Relaxed structures: Im-3m Ir3Ge7(110) on P212121 BaSiO3(001)

2 cells of Ir3Ge7(110) on 4 of BaSiO3(001), with [1-11] along [110]; the film is strained by +0.4% and −4.5% in the plane and +1.8% along its normal. The learned potential PET-MAD placed the film on the substrate, for up to three pairs of terminations. DFT then relaxed up to 6 Å on each side of the interface, with the rest of the substrate held and the rest of the film rigid, and the same atoms of each slab alone.

The interface (24 Ba, 56 Ge, 24 Ir, 72 O and 24 Si atoms), relaxed in r2SCAN+rVV10:
200
Lattice="4.5694 5.5765 0 -9.1388 11.153 0 0 0 44.8" pbc="T T F"
O -1.097 2.272 7.154
O -5.666 7.848 7.154
O -1.097 7.848 7.154
O -5.666 13.425 7.154
Ba 1.258 3.793 7.444
Ba -3.311 9.37 7.444
Ba 1.258 9.37 7.444
Ba -3.311 14.946 7.444
O -1.102 5.154 7.941
O 3.467 5.154 7.941
O -5.672 10.731 7.941
O -1.102 10.731 7.941
Si -0.798 1.128 8.211
Si -5.368 6.704 8.211
Si -0.798 6.704 8.211
Si -5.368 12.281 8.211
O 0.84 1.173 8.591
O -3.729 6.75 8.591
O 0.84 6.75 8.591
O -3.729 12.326 8.591
O -1.443 7.092 9.72
O 3.126 7.092 9.72
O -6.013 12.668 9.72
O -1.443 12.668 9.72
Si -3.067 7.233 10.039
Si 1.502 7.233 10.039
Si -7.636 12.809 10.039
Si -3.067 12.809 10.039
O 1.205 3.227 10.228
O -3.364 8.803 10.228
O 1.205 8.804 10.228
O -3.364 14.38 10.228
Ba -1.025 4.535 10.894
Ba 3.545 4.535 10.894
Ba -5.594 10.111 10.894
Ba -1.025 10.111 10.894
O -3.41 6.241 11.244
O 1.159 6.241 11.244
O -7.98 11.817 11.244
O -3.41 11.817 11.244
O -1.158 3.43 13.278
O -5.727 9.006 13.278
O -1.158 9.006 13.278
O -5.727 14.583 13.278
Ba 1.054 1.756 13.601
Ba -3.515 7.333 13.601
Ba 1.054 7.333 13.601
Ba -3.515 12.909 13.601
O -1.171 6.024 14.189
O 3.398 6.024 14.189
O -5.74 11.601 14.189
O -1.171 11.601 14.189
Si -1.471 4.471 14.452
Si 3.098 4.471 14.452
Si -6.04 10.048 14.452
Si -1.471 10.048 14.452
O -3.093 4.358 14.821
O 1.476 4.358 14.821
O -7.663 9.934 14.821
O -3.093 9.934 14.821
O -0.809 4.007 15.91
O -5.378 9.584 15.91
O -0.809 9.584 15.91
O -5.378 15.16 15.91
Si 0.814 3.893 16.279
Si -3.756 9.47 16.279
Si 0.814 9.47 16.279
Si -3.756 15.046 16.279
O 1.114 2.341 16.542
O -3.456 7.917 16.542
O 1.114 7.917 16.542
O -3.456 13.494 16.542
Ba -1.231 6.609 17.13
Ba 3.339 6.609 17.13
Ba -5.8 12.185 17.13
Ba -1.231 12.185 17.13
O -3.443 4.935 17.452
O 1.127 4.935 17.452
O -8.012 10.512 17.452
O -3.443 10.512 17.452
O -5.516 7.718 19.481
O -5.781 13.206 19.502
O -1.109 1.983 19.551
O -1.103 7.613 19.58
Ba 1.2 3.704 19.788
Ba 1.229 9.321 19.828
Ba -3.267 9.373 19.758
Ba -3.283 14.943 19.821
O -1.063 10.702 20.324
O -1.076 4.992 20.378
O 3.424 4.973 20.517
O -5.633 10.634 20.468
Si -0.771 6.526 20.708
Si 3.746 6.527 20.736
Si -5.299 6.652 20.651
Si -5.371 12.199 20.672
O -3.745 12.401 20.934
O 0.809 0.998 21.094
O 0.851 6.658 21.075
O -3.711 6.625 21.17
O -1.438 12.731 22.067
O -1.414 6.876 22.207
O 3.115 7.034 22.196
O -6.046 12.642 22.152
O -3.115 8.93 22.386
Si -3.076 12.8 22.428
Si 1.491 7.188 22.514
Si -2.973 7.345 22.463
Si -7.676 12.729 22.498
O -3.366 14.367 22.625
O 1.115 3.123 22.666
O 1.175 8.744 22.714
Ba -5.437 9.974 23.291
Ba -5.644 15.351 23.252
Ba -1.015 10.305 23.421
Ba -1.069 4.327 23.528
O -3.382 11.668 23.484
O 1.158 6.079 23.648
O -7.956 11.697 23.712
O -3.444 6.747 23.894
Ge -2.546 7.828 25.383
Ge -8.593 11.481 25.527
Ge 1.411 5.887 25.582
Ir -1.212 1.741 26.343
Ge 0.982 3.218 26.393
Ir -0.84 6.512 26.437
Ge -5.535 8.156 26.401
Ge 1.015 8.383 26.402
Ir -3.58 9.803 26.465
Ge -5.789 11.064 26.5
Ir -3.173 14.969 26.49
Ge -3.128 5.466 26.739
Ge -5.492 13.935 26.745
Ge -1.294 10.786 26.829
Ge -0.165 5.056 28.384
Ge 3.398 5.933 28.371
Ge -2.631 13.395 28.442
Ge -1.723 3.086 28.462
Ge -1.034 7.7 28.548
Ge -3.328 8.612 28.549
Ge -4.035 11.339 28.461
Ir 2.028 3.893 28.618
Ir -4.878 6.708 28.563
Ir 0.487 9.638 28.626
Ge -7.964 10.568 28.59
Ir -6.32 12.416 28.617
Ge 0.956 2.2 30.042
Ge -3.039 5.776 30.065
Ge -1.303 10.585 30.099
Ge -5.344 14.159 30.112
Ge 1.611 5.342 30.593
Ir -0.69 6.299 30.643
Ir 3.185 7.261 30.619
Ge -5.26 8.132 30.59
Ge 0.904 8.204 30.604
Ir -3.664 10.047 30.632
Ge -5.964 10.994 30.611
Ir -2.981 14.664 30.632
Ge -2.185 8.176 31.636
Ge -4.47 16.541 31.636
Ge -1.045 3.992 31.661
Ge -3.33 12.357 31.661
Ir 0.449 2.126 32.639
Ir -2.533 5.862 32.642
Ir -1.835 10.491 32.639
Ir -4.818 14.227 32.642
Ge 2.033 4.03 32.672
Ge -4.821 6.818 32.672
Ge 0.454 9.535 32.674
Ge -6.401 12.324 32.674
Ge -0.201 6.39 33.243
Ge 2.687 7.168 33.236
Ge -7.055 9.178 33.243
Ge -4.168 9.956 33.236
Ir 1.634 5.442 34.634
Ir 0.853 8.122 34.633
Ir -5.22 8.231 34.634
Ir -6.001 10.911 34.633
Ge 0.106 3.548 34.758
Ge -2.183 4.434 34.764
Ge -2.934 7.199 34.836
Ge -1.434 9.149 34.839
Ge -8.288 11.937 34.839
Ge -2.178 11.913 34.758
Ge -4.468 12.798 34.764
Ge -5.218 15.564 34.836
Ge -0.049 6.793 36.631
Ge 2.537 6.77 36.627
Ge -6.903 9.581 36.631
Ge -4.317 9.558 36.627
Ir 0.307 2.279 36.79
Ir -2.389 5.713 36.79
Ir -1.978 10.643 36.79
Ir -4.674 14.078 36.79
Ge 2.192 4.046 36.962
Ge -4.662 6.834 36.962
Ge 0.294 9.522 36.963
Ge -6.56 12.31 36.963
Ge -1.037 3.999 37.704
Ge -3.321 12.364 37.704

The strained slab of Im-3m Ir3Ge7(110) alone (56 Ge and 24 Ir atoms), relaxed in r2SCAN+rVV10:
80
Lattice="4.5694 5.5765 0 -9.1388 11.153 0 0 0 25.6" pbc="T T F"
Ge -2.193 8.187 6.702
Ge -4.478 16.551 6.702
Ge 1.438 5.375 7.529
Ge -5.416 8.164 7.529
Ge 1.028 8.209 7.529
Ge -5.827 10.999 7.528
Ir -1.251 1.534 7.623
Ir -0.853 6.474 7.625
Ir -3.536 9.899 7.623
Ir -3.138 14.839 7.625
Ge 1.063 2.602 7.79
Ge -3.168 5.408 7.793
Ge -1.222 10.971 7.786
Ge -5.452 13.772 7.791
Ge -1.802 3.009 9.614
Ge -0.302 4.998 9.614
Ge -4.086 11.374 9.614
Ge -2.587 13.363 9.614
Ir 1.986 3.933 9.748
Ge 3.518 5.86 9.688
Ir -4.868 6.721 9.748
Ge -1.052 7.724 9.689
Ge -3.336 8.649 9.687
Ir 0.481 9.651 9.748
Ge -7.906 10.512 9.689
Ir -6.374 12.439 9.748
Ge 0.959 2.225 11.23
Ge -3.062 5.783 11.231
Ge -1.326 10.59 11.23
Ge -5.346 14.148 11.23
Ge 1.59 5.357 11.758
Ir -0.706 6.31 11.781
Ir 3.171 7.274 11.779
Ge -5.264 8.145 11.758
Ge 0.874 8.228 11.76
Ir -3.683 10.062 11.779
Ge -5.979 11.016 11.76
Ir -2.99 14.674 11.781
Ge -1.054 4.003 12.813
Ge -2.195 8.186 12.788
Ge -3.339 12.368 12.813
Ge -4.479 16.551 12.788
Ir 0.44 2.137 13.791
Ge 2.024 4.04 13.823
Ir -2.542 5.873 13.793
Ge -4.83 6.829 13.823
Ge 0.444 9.546 13.825
Ir -1.845 10.502 13.791
Ge -6.41 12.334 13.825
Ir -4.827 14.238 13.793
Ge -0.21 6.4 14.394
Ge 2.677 7.179 14.388
Ge -7.064 9.189 14.394
Ge -4.177 9.967 14.388
Ir 1.625 5.453 15.786
Ir 0.844 8.133 15.785
Ir -5.229 8.242 15.786
Ir -6.011 10.921 15.785
Ge 0.097 3.559 15.909
Ge -2.193 4.444 15.915
Ge -2.188 11.924 15.909
Ge -4.477 12.809 15.915
Ge -2.943 7.21 15.988
Ge -1.443 9.159 15.99
Ge -8.297 11.948 15.99
Ge -5.228 15.575 15.988
Ge -0.058 6.804 17.783
Ge 2.528 6.781 17.779
Ge -6.912 9.592 17.783
Ge -4.327 9.569 17.779
Ir 0.297 2.289 17.942
Ir -2.398 5.724 17.942
Ir -1.987 10.654 17.942
Ir -4.683 14.089 17.942
Ge 2.183 4.056 18.113
Ge -4.671 6.845 18.113
Ge 0.284 9.532 18.114
Ge -6.57 12.321 18.114
Ge -1.046 4.01 18.856
Ge -3.331 12.375 18.856

The interface (24 Ba, 56 Ge, 24 Ir, 72 O and 24 Si atoms), relaxed in r2SCAN+rVV10:
200
Lattice="4.5694 5.5765 0 -9.1388 11.153 0 0 0 44.8" pbc="T T F"
O -1.097 2.272 7.109
O -5.666 7.848 7.109
O -1.097 7.848 7.109
O -5.666 13.425 7.109
Ba 1.258 3.793 7.399
Ba -3.311 9.37 7.399
Ba 1.258 9.37 7.399
Ba -3.311 14.946 7.399
O -1.102 5.154 7.896
O 3.467 5.154 7.896
O -5.672 10.731 7.896
O -1.102 10.731 7.896
Si -0.798 1.128 8.166
Si -5.368 6.704 8.166
Si -0.798 6.704 8.166
Si -5.368 12.281 8.166
O 0.84 1.173 8.546
O -3.729 6.75 8.546
O 0.84 6.75 8.546
O -3.729 12.326 8.546
O -1.443 7.092 9.675
O 3.126 7.092 9.675
O -6.013 12.668 9.675
O -1.443 12.668 9.675
Si -3.067 7.233 9.994
Si 1.502 7.233 9.994
Si -7.636 12.809 9.994
Si -3.067 12.809 9.994
O 1.205 3.227 10.183
O -3.364 8.803 10.183
O 1.205 8.804 10.183
O -3.364 14.38 10.183
Ba -1.025 4.535 10.849
Ba 3.545 4.535 10.849
Ba -5.594 10.111 10.849
Ba -1.025 10.111 10.849
O -3.41 6.241 11.199
O 1.159 6.241 11.199
O -7.98 11.817 11.199
O -3.41 11.817 11.199
O -1.158 3.43 13.233
O -5.727 9.006 13.233
O -1.158 9.006 13.233
O -5.727 14.583 13.233
Ba 1.054 1.756 13.556
Ba -3.515 7.333 13.556
Ba 1.054 7.333 13.556
Ba -3.515 12.909 13.556
O -1.171 6.024 14.144
O 3.398 6.024 14.144
O -5.74 11.601 14.144
O -1.171 11.601 14.144
Si -1.471 4.471 14.407
Si 3.098 4.471 14.407
Si -6.04 10.048 14.407
Si -1.471 10.048 14.407
O -3.093 4.358 14.776
O 1.476 4.358 14.776
O -7.663 9.934 14.776
O -3.093 9.934 14.776
O -0.809 4.007 15.865
O -5.378 9.584 15.865
O -0.809 9.584 15.865
O -5.378 15.16 15.865
Si 0.814 3.893 16.234
Si -3.756 9.47 16.234
Si 0.814 9.47 16.234
Si -3.756 15.046 16.234
O 1.114 2.341 16.497
O -3.456 7.917 16.497
O 1.114 7.917 16.497
O -3.456 13.494 16.497
Ba -1.231 6.609 17.084
Ba 3.339 6.609 17.084
Ba -5.8 12.185 17.084
Ba -1.231 12.185 17.084
O -3.443 4.935 17.408
O 1.127 4.935 17.408
O -8.012 10.512 17.408
O -3.443 10.512 17.408
O -1.082 2.134 19.442
O -1.073 7.701 19.438
O -5.611 13.266 19.475
O -5.594 7.675 19.591
Ba 1.209 3.767 19.734
Ba -3.332 9.366 19.741
Ba -3.356 14.855 19.718
Ba 1.309 9.399 19.783
O 3.461 5.08 20.216
O -5.769 10.655 20.247
O -1.102 10.637 20.321
O -1.045 5.136 20.376
Si -0.778 1.032 20.56
Si -0.733 6.684 20.624
Si -5.403 12.166 20.618
Si -5.374 6.577 20.729
O 0.84 1.081 20.939
O 0.877 6.815 21.013
O -3.801 12.112 21.076
O -3.783 6.528 21.265
O 3.182 6.991 22.053
O -1.406 7.19 22.063
O -6.086 12.632 22.072
O -1.555 12.522 22.186
O -3.379 8.897 22.402
Si -7.716 12.808 22.396
O 1.134 3.223 22.502
Si 1.602 7.261 22.457
Si -3.004 7.355 22.475
Si -3.191 12.629 22.543
O 1.402 8.836 22.64
O -3.496 14.198 22.65
Ba 3.471 4.385 23.08
Ba -5.814 9.939 23.073
Ba -0.835 10.017 23.14
Ba -0.899 4.667 23.495
O 1.218 6.18 23.584
O -8.068 11.795 23.591
O -3.588 11.613 23.732
O -3.125 6.571 23.894
Ge -3.036 7.737 25.5
Ge -3.593 10.537 25.496
Ir 0.866 1.134 25.735
Ge -1.33 2.272 25.677
Ir 1.724 5.969 25.781
Ir -5.168 8.721 25.932
Ir -1.472 9.53 25.96
Ge 3.851 4.968 26.15
Ge 1.216 3.559 26.515
Ge 0.123 7.728 26.531
Ge -6.727 10.519 26.588
Ge -1.025 11.927 26.641
Ge -2.527 6.331 27.653
Ge -4.103 11.908 27.66
Ge -1.851 3.605 27.769
Ir -0.169 5.433 27.775
Ir 0.4 10.037 27.843
Ir -6.519 12.813 27.764
Ir -2.459 13.793 27.859
Ge -4.78 14.554 27.929
Ge 0.303 1.165 28.264
Ge 2.15 5.988 28.267
Ge -4.704 8.774 28.331
Ge -1.922 9.493 28.361
Ir -1.405 2.103 29.849
Ge 0.096 4.077 29.846
Ge -0.675 6.765 29.823
Ir -2.944 7.782 29.844
Ir -3.705 10.484 29.842
Ge -5.969 11.52 29.833
Ge 2.337 3.051 29.853
Ir 3.895 4.996 29.864
Ge -4.458 5.84 29.871
Ge 0.879 8.686 29.869
Ge -7.499 9.597 29.888
Ge -2.168 12.411 29.878
Ge 0.366 1.12 31.424
Ge 2.127 5.99 31.429
Ge -4.727 8.778 31.429
Ge -1.919 9.485 31.424
Ge -1.802 3.51 31.945
Ge -2.561 6.391 31.947
Ge -4.086 11.875 31.945
Ge -4.846 14.756 31.947
Ir -0.242 5.435 31.963
Ir 0.452 10.038 31.967
Ir -6.403 12.826 31.967
Ir -2.527 13.8 31.963
Ge 1.247 3.557 33.039
Ge -1.038 11.921 33.039
Ge 0.101 7.739 33.06
Ge -6.753 10.527 33.06
Ir 0.88 1.241 33.929
Ir 1.609 5.874 33.926
Ir -5.245 8.662 33.926
Ir -1.405 9.606 33.929
Ge -1.406 2.193 34.004
Ge 3.899 4.921 34.004
Ge -2.955 7.709 34.004
Ge -3.69 10.558 34.004
Ge -3.651 4.574 34.623
Ge -0.713 5.321 34.619
Ge -5.936 12.939 34.623
Ge -2.998 13.686 34.619
Ir -1.81 3.576 35.98
Ir -2.557 6.327 35.98
Ir -4.094 11.941 35.98
Ir -4.841 14.692 35.98
Ge 0.423 2.554 36.216
Ge 2.069 4.562 36.213
Ge 1.309 7.142 36.241
Ge -4.785 7.35 36.213
Ge -1.091 8.323 36.242
Ge -5.545 9.93 36.241
Ge -1.862 10.919 36.216
Ge -7.945 11.111 36.242
Ge -3.523 4.527 37.694
Ge -0.824 5.378 37.687
Ge -5.808 12.892 37.694
Ge -3.109 13.742 37.687

The strained slab of Im-3m Ir3Ge7(110) alone (56 Ge and 24 Ir atoms), relaxed in r2SCAN+rVV10:
80
Lattice="4.5694 5.5765 0 -9.1388 11.153 0 0 0 25.6" pbc="T T F"
Ge -1.387 2.13 6.738
Ge 3.866 5.049 6.732
Ge -2.988 7.837 6.732
Ge -3.672 10.494 6.738
Ir 0.815 1.266 7.106
Ir 1.662 5.915 7.104
Ir -5.192 8.703 7.104
Ir -1.47 9.631 7.106
Ge 0.096 7.773 7.692
Ge -6.758 10.561 7.692
Ge 1.239 3.591 7.807
Ge -1.045 11.956 7.807
Ge -1.845 3.606 8.892
Ge -2.532 6.364 8.89
Ge -4.13 11.971 8.892
Ge -4.817 14.729 8.89
Ir -0.207 5.475 9.017
Ir 0.4 10.071 9.018
Ir -6.454 12.859 9.018
Ir -2.492 13.84 9.017
Ge 0.35 1.159 9.482
Ge 2.128 6.022 9.48
Ge -4.726 8.811 9.48
Ge -1.934 9.524 9.482
Ir -1.411 2.143 11.024
Ge 2.38 3.088 11.047
Ge 0.1 4.093 11.046
Ir 3.89 5.04 11.025
Ge -4.474 5.876 11.047
Ge -0.691 6.815 11.041
Ir -2.965 7.828 11.025
Ge 0.883 8.731 11.043
Ge -7.545 9.603 11.041
Ir -3.696 10.507 11.024
Ge -5.971 11.519 11.043
Ge -2.185 12.458 11.046
Ge 0.359 1.156 12.608
Ge 2.12 6.026 12.612
Ge -4.734 8.815 12.612
Ge -1.925 9.521 12.608
Ge -1.809 3.547 13.128
Ir -0.249 5.472 13.146
Ge -2.568 6.427 13.13
Ge -4.093 11.912 13.128
Ir -2.534 13.836 13.146
Ge -4.853 14.792 13.13
Ir 0.445 10.075 13.151
Ir -6.409 12.863 13.151
Ge 1.24 3.593 14.222
Ge 0.095 7.775 14.244
Ge -6.759 10.564 14.244
Ge -1.045 11.958 14.222
Ir 0.873 1.277 15.112
Ir 1.602 5.911 15.109
Ir -5.252 8.699 15.109
Ir -1.412 9.642 15.112
Ge -1.413 2.229 15.187
Ge 3.892 4.958 15.188
Ge -2.962 7.746 15.188
Ge -3.697 10.594 15.187
Ge -3.658 4.61 15.806
Ge -0.72 5.357 15.802
Ge -5.943 12.975 15.806
Ge -3.005 13.722 15.802
Ir -1.816 3.613 17.164
Ir -2.563 6.363 17.164
Ir -4.101 11.977 17.164
Ir -4.848 14.728 17.164
Ge 0.416 2.591 17.4
Ge 2.062 4.598 17.396
Ge 1.302 7.178 17.425
Ge -4.792 7.386 17.396
Ge -1.097 8.359 17.425
Ge -5.552 9.967 17.425
Ge -1.869 10.955 17.4
Ge -7.951 11.148 17.425
Ge -3.53 4.564 18.877
Ge -0.831 5.414 18.871
Ge -5.815 12.928 18.877
Ge -3.116 13.779 18.871

The interface (24 Ba, 56 Ge, 24 Ir, 72 O and 24 Si atoms), relaxed in r2SCAN+rVV10:
200
Lattice="4.5694 5.5765 0 -9.1388 11.153 0 0 0 44.8" pbc="T T F"
O -1.097 2.272 7.124
O -5.666 7.848 7.124
O -1.097 7.848 7.124
O -5.666 13.425 7.124
Ba 1.258 3.793 7.415
Ba -3.311 9.37 7.415
Ba 1.258 9.37 7.415
Ba -3.311 14.946 7.415
O -1.102 5.154 7.911
O 3.467 5.154 7.911
O -5.672 10.731 7.911
O -1.102 10.731 7.911
Si -0.798 1.128 8.181
Si -5.368 6.704 8.181
Si -0.798 6.704 8.181
Si -5.368 12.281 8.181
O 0.84 1.173 8.562
O -3.729 6.75 8.562
O 0.84 6.75 8.562
O -3.729 12.326 8.562
O -1.443 7.092 9.691
O 3.126 7.092 9.691
O -6.013 12.668 9.691
O -1.443 12.668 9.691
Si -3.067 7.233 10.009
Si 1.502 7.233 10.009
Si -7.636 12.809 10.009
Si -3.067 12.809 10.009
O 1.205 3.227 10.198
O -3.364 8.803 10.198
O 1.205 8.804 10.198
O -3.364 14.38 10.198
Ba -1.025 4.535 10.865
Ba 3.545 4.535 10.865
Ba -5.594 10.111 10.865
Ba -1.025 10.111 10.865
O -3.41 6.241 11.214
O 1.159 6.241 11.214
O -7.98 11.817 11.214
O -3.41 11.817 11.214
O -1.158 3.43 13.248
O -5.727 9.006 13.248
O -1.158 9.006 13.248
O -5.727 14.583 13.248
Ba 1.054 1.756 13.571
Ba -3.515 7.333 13.571
Ba 1.054 7.333 13.571
Ba -3.515 12.909 13.571
O -1.171 6.024 14.159
O 3.398 6.024 14.159
O -5.74 11.601 14.159
O -1.171 11.601 14.159
Si -1.471 4.471 14.422
Si 3.098 4.471 14.422
Si -6.04 10.048 14.422
Si -1.471 10.048 14.422
O -3.093 4.358 14.791
O 1.476 4.358 14.791
O -7.663 9.934 14.791
O -3.093 9.934 14.791
O -0.809 4.007 15.88
O -5.378 9.584 15.88
O -0.809 9.584 15.88
O -5.378 15.16 15.88
Si 0.814 3.893 16.249
Si -3.756 9.47 16.249
Si 0.814 9.47 16.249
Si -3.756 15.046 16.249
O 1.114 2.341 16.512
O -3.456 7.917 16.512
O 1.114 7.917 16.512
O -3.456 13.494 16.512
Ba -1.231 6.609 17.1
Ba 3.339 6.609 17.1
Ba -5.8 12.185 17.1
Ba -1.231 12.185 17.1
O -3.443 4.935 17.423
O 1.127 4.935 17.423
O -8.012 10.512 17.423
O -3.443 10.512 17.423
O -5.669 7.74 19.422
O -1.062 7.737 19.439
O -1.028 2.034 19.514
O -5.81 13.17 19.509
Ba 1.21 3.735 19.753
Ba -3.282 9.375 19.773
Ba 1.261 9.399 19.805
Ba -3.303 14.971 19.82
O -1.047 5.124 20.291
O -1.095 10.738 20.39
O 3.412 5.022 20.479
O -5.611 10.615 20.528
Si -5.344 6.719 20.608
Si -0.732 6.67 20.586
Si -0.805 0.994 20.708
Si -5.376 12.192 20.697
O -3.715 6.799 20.932
O 0.885 6.809 20.941
O -3.759 12.45 20.957
O -8.316 12.135 21.109
O -1.403 7.075 22.048
O -1.451 12.804 22.049
O 3.128 7.097 22.147
O -6.04 12.625 22.179
Si -3.025 7.205 22.413
Si 1.482 7.178 22.473
Si -7.662 12.725 22.504
Si -3.092 12.816 22.455
O -3.296 8.772 22.612
O 1.124 3.107 22.698
O 1.162 8.73 22.742
O -3.416 14.356 22.765
Ba -1.038 10.223 23.215
Ba 3.353 4.379 23.279
Ba -1.021 4.563 23.31
Ba -5.475 9.892 23.306
O 1.167 6.014 23.502
O -3.369 6.124 23.518
O -3.353 11.622 23.467
O -7.962 11.688 23.729
Ge 1.333 9.242 25.647
Ge -8.289 11.515 25.595
Ge -5.398 12.467 25.627
Ge -1.688 8.353 25.938
Ge -3.183 13.953 26.822
Ge -0.224 3.124 26.938
Ge -0.904 5.498 26.883
Ge -2.453 11.556 26.893
Ge -3.324 6.517 27.037
Ge -5.617 15.022 27.042
Ge 2.66 6.778 27.055
Ge -4.162 9.672 27.107
Ir -6.451 10.496 27.098
Ir 0.354 7.589 27.233
Ir -0.373 10.278 27.185
Ir -7.217 13.161 27.197
Ge -5.406 12.191 28.625
Ge -1.389 8.603 28.699
Ge 1.426 9.334 28.669
Ge -8.2 11.415 28.672
Ir 3.113 5.301 29.126
Ir -3.786 8.07 29.134
Ge -6.079 9.055 29.119
Ge 1.52 3.393 29.196
Ir -0.782 4.312 29.214
Ge 0.794 6.202 29.216
Ge -0.784 11.731 29.17
Ir -3.054 12.716 29.193
Ge -2.278 6.201 30.086
Ge -4.531 14.577 30.107
Ge -1.114 2.01 30.201
Ge -3.41 10.379 30.176
Ir -2.615 3.89 31.189
Ir -1.945 8.504 31.173
Ge -6.465 10.34 31.229
Ge -0.35 10.423 31.243
Ir -8.785 11.296 31.179
Ir -4.888 12.256 31.173
Ge -7.191 13.208 31.243
Ge 0.376 7.555 31.255
Ge -0.24 4.455 31.732
Ge 2.565 5.157 31.73
Ge -4.289 7.945 31.73
Ge -2.525 12.82 31.732
Ge 0.022 1.526 33.33
Ir 1.526 3.471 33.259
Ge -3.05 5.249 33.334
Ir 0.796 6.144 33.261
Ge -1.481 7.151 33.336
Ge 2.31 8.084 33.334
Ir -6.058 8.932 33.261
Ge -2.262 9.891 33.33
Ge -4.544 10.873 33.334
Ir -0.759 11.835 33.259
Ge -5.335 13.614 33.334
Ge -3.766 15.515 33.336
Ge -0.204 4.466 34.865
Ge 2.533 5.136 34.864
Ge -4.321 7.925 34.864
Ge -2.489 12.831 34.865
Ir -2.57 3.902 35.328
Ir -1.958 8.506 35.328
Ir -8.813 11.294 35.328
Ir -4.855 12.267 35.328
Ge 0.367 7.631 35.546
Ge -6.487 10.419 35.546
Ge -0.326 10.352 35.565
Ge -7.18 13.14 35.565
Ge -1.118 2.017 36.632
Ge -3.403 10.382 36.632
Ge -2.265 6.204 36.677
Ge -4.55 14.568 36.677
Ir -0.703 4.361 37.224
Ir 3.022 5.253 37.225
Ir -3.832 8.041 37.225
Ir -2.988 12.726 37.224
Ge 1.492 3.438 37.638
Ge 0.827 6.171 37.611
Ge -6.027 8.96 37.611
Ge -0.793 11.803 37.638

The strained slab of Im-3m Ir3Ge7(110) alone (56 Ge and 24 Ir atoms), relaxed in r2SCAN+rVV10:
80
Lattice="4.5694 5.5765 0 -9.1388 11.153 0 0 0 25.6" pbc="T T F"
Ge -1.374 8.499 6.814
Ge 1.366 9.355 6.803
Ge -8.224 11.291 6.811
Ge -5.484 12.144 6.805
Ge -1.045 5.538 8.148
Ge -0.301 2.973 8.227
Ge 2.603 6.54 8.236
Ge -3.498 6.726 8.155
Ge -4.251 9.328 8.238
Ge -2.587 11.338 8.229
Ge -3.333 13.906 8.15
Ge -5.786 15.095 8.153
Ir 0.376 7.579 8.407
Ir -0.369 10.278 8.407
Ir -6.478 10.368 8.407
Ir -7.222 13.067 8.407
Ge -1.405 8.55 9.887
Ge 1.415 9.308 9.884
Ge -8.26 11.339 9.887
Ge -5.439 12.097 9.885
Ge 1.511 3.311 10.422
Ir -0.786 4.27 10.437
Ir 3.078 5.222 10.432
Ge 0.779 6.181 10.422
Ir -3.776 8.01 10.432
Ge -6.075 8.97 10.422
Ge -0.774 11.675 10.422
Ir -3.071 12.635 10.437
Ge -2.281 6.14 11.332
Ge -4.566 14.505 11.332
Ge -1.139 1.957 11.419
Ge -3.424 10.322 11.418
Ir -2.622 3.829 12.427
Ir -1.943 8.451 12.426
Ir -8.796 11.239 12.426
Ir -4.906 12.193 12.427
Ge 0.365 7.496 12.488
Ge -6.489 10.284 12.488
Ge -0.358 10.361 12.487
Ge -7.212 13.149 12.487
Ge -0.258 4.394 12.976
Ge 2.548 5.096 12.974
Ge -4.306 7.885 12.974
Ge -2.542 12.759 12.976
Ir 1.508 3.41 14.503
Ir 0.779 6.083 14.505
Ir -6.075 8.871 14.505
Ir -0.776 11.775 14.503
Ge 0.005 1.466 14.574
Ge -3.067 5.188 14.578
Ge -1.498 7.09 14.579
Ge 2.292 8.024 14.578
Ge -2.28 9.83 14.574
Ge -4.562 10.812 14.578
Ge -5.352 13.553 14.578
Ge -3.783 15.455 14.579
Ge -0.221 4.405 16.109
Ge 2.516 5.076 16.107
Ge -4.338 7.864 16.107
Ge -2.506 12.77 16.109
Ir -2.587 3.842 16.572
Ir -1.976 8.446 16.572
Ir -8.83 11.234 16.572
Ir -4.872 12.207 16.572
Ge 0.35 7.57 16.79
Ge -0.343 10.292 16.809
Ge -6.504 10.358 16.79
Ge -7.197 13.08 16.809
Ge -1.135 1.956 17.876
Ge -2.282 6.143 17.92
Ge -3.42 10.321 17.876
Ge -4.567 14.508 17.92
Ir -0.72 4.301 18.468
Ir 3.005 5.192 18.469
Ir -3.849 7.98 18.469
Ir -3.005 12.665 18.468
Ge 1.474 3.377 18.882
Ge 0.81 6.111 18.855
Ge -6.044 8.899 18.855
Ge -0.81 11.742 18.882
